Relaxed structures: Pm-3m RuAl(110) on Fm-3m YSb(100)

3 cells of RuAl(110) on 2 of YSb(100), with [1-10] along [011]; the film is strained by +4.0% and −2.0% in the plane and +0.0% along its normal. The learned potential PET-MAD placed the film on the substrate, for up to three pairs of terminations. DFT then relaxed up to 6 Å on each side of the interface, with the rest of the substrate held and the rest of the film rigid, and the same atoms of each slab alone.

The interface (18 Al, 18 Ru, 8 Sb and 8 Y atoms), relaxed in r2SCAN+rVV10:
52
Lattice="4.3787 0 0 0 8.7574 0 0 0 35.84" pbc="T T F"
Sb 4.376 0.008 6.747
Sb 4.376 4.386 6.747
Y 2.186 2.198 6.996
Y 2.186 6.577 6.996
Y 0.001 0.006 9.905
Y 0.001 4.385 9.905
Sb 2.188 2.196 9.985
Sb 2.188 6.575 9.985
Sb 0.046 0.005 12.933
Sb 0.044 4.383 13.045
Y 2.235 2.191 13.067
Y 2.234 6.576 13.067
Y 0.104 0.003 15.918
Y 0.096 4.381 16.094
Sb 2.296 2.095 16.234
Sb 2.296 6.668 16.234
Ru 2.499 0.002 18.197
Al 0.298 1.494 18.747
Ru 2.492 2.967 18.674
Ru 2.492 5.795 18.674
Al 0.298 7.267 18.747
Al 0.298 4.381 18.966
Al 2.487 1.434 20.679
Al 2.487 7.327 20.679
Ru 0.294 0.002 20.764
Al 2.485 4.381 20.822
Ru 0.295 2.884 20.866
Ru 0.295 5.878 20.866
Ru 2.484 0.002 22.831
Al 0.302 1.435 22.913
Ru 2.492 2.902 22.879
Al 0.306 4.381 22.915
Ru 2.492 5.86 22.879
Al 0.302 7.326 22.913
Ru 0.298 0.002 24.992
Al 2.486 1.461 24.977
Ru 0.298 2.921 24.992
Al 2.486 4.38 24.977
Ru 0.298 5.84 24.992
Al 2.486 7.3 24.977
Ru 2.488 0.002 27.06
Al 0.298 1.461 27.084
Ru 2.488 2.921 27.06
Al 0.298 4.38 27.084
Ru 2.488 5.84 27.06
Al 0.298 7.299 27.084
Ru 0.296 0.003 29.144
Al 2.486 1.463 29.142
Ru 0.296 2.922 29.144
Al 2.486 4.382 29.142
Ru 0.296 5.841 29.144
Al 2.486 7.301 29.142

The strained slab of Pm-3m RuAl(110) alone (18 Al and 18 Ru atoms), relaxed in r2SCAN+rVV10:
36
Lattice="4.3787 0 0 0 8.7574 0 0 0 24" pbc="T T F"
Ru 2.538 0.001 6.795
Al 0.349 1.461 6.758
Ru 2.538 2.921 6.795
Al 0.349 4.38 6.758
Ru 2.538 5.839 6.795
Al 0.349 7.299 6.758
Ru 0.348 0.001 8.856
Al 2.537 1.46 8.868
Ru 0.347 2.92 8.856
Al 2.537 4.38 8.868
Ru 0.347 5.839 8.856
Al 2.537 7.299 8.868
Al 0.347 1.46 10.945
Al 0.347 4.38 10.945
Al 0.347 7.299 10.945
Ru 2.536 0.001 10.951
Ru 2.536 2.92 10.951
Ru 2.536 5.839 10.951
Al 2.534 1.46 13.04
Al 2.534 4.379 13.04
Al 2.534 7.298 13.04
Ru 0.346 0.001 13.055
Ru 0.346 2.92 13.055
Ru 0.346 5.839 13.055
Ru 2.535 0.001 15.122
Al 0.345 1.46 15.146
Ru 2.535 2.92 15.122
Al 0.345 4.379 15.146
Ru 2.535 5.839 15.122
Al 0.345 7.298 15.146
Ru 0.344 0.002 17.206
Al 2.534 1.462 17.204
Ru 0.344 2.921 17.206
Al 2.534 4.381 17.204
Ru 0.344 5.84 17.206
Al 2.534 7.3 17.204
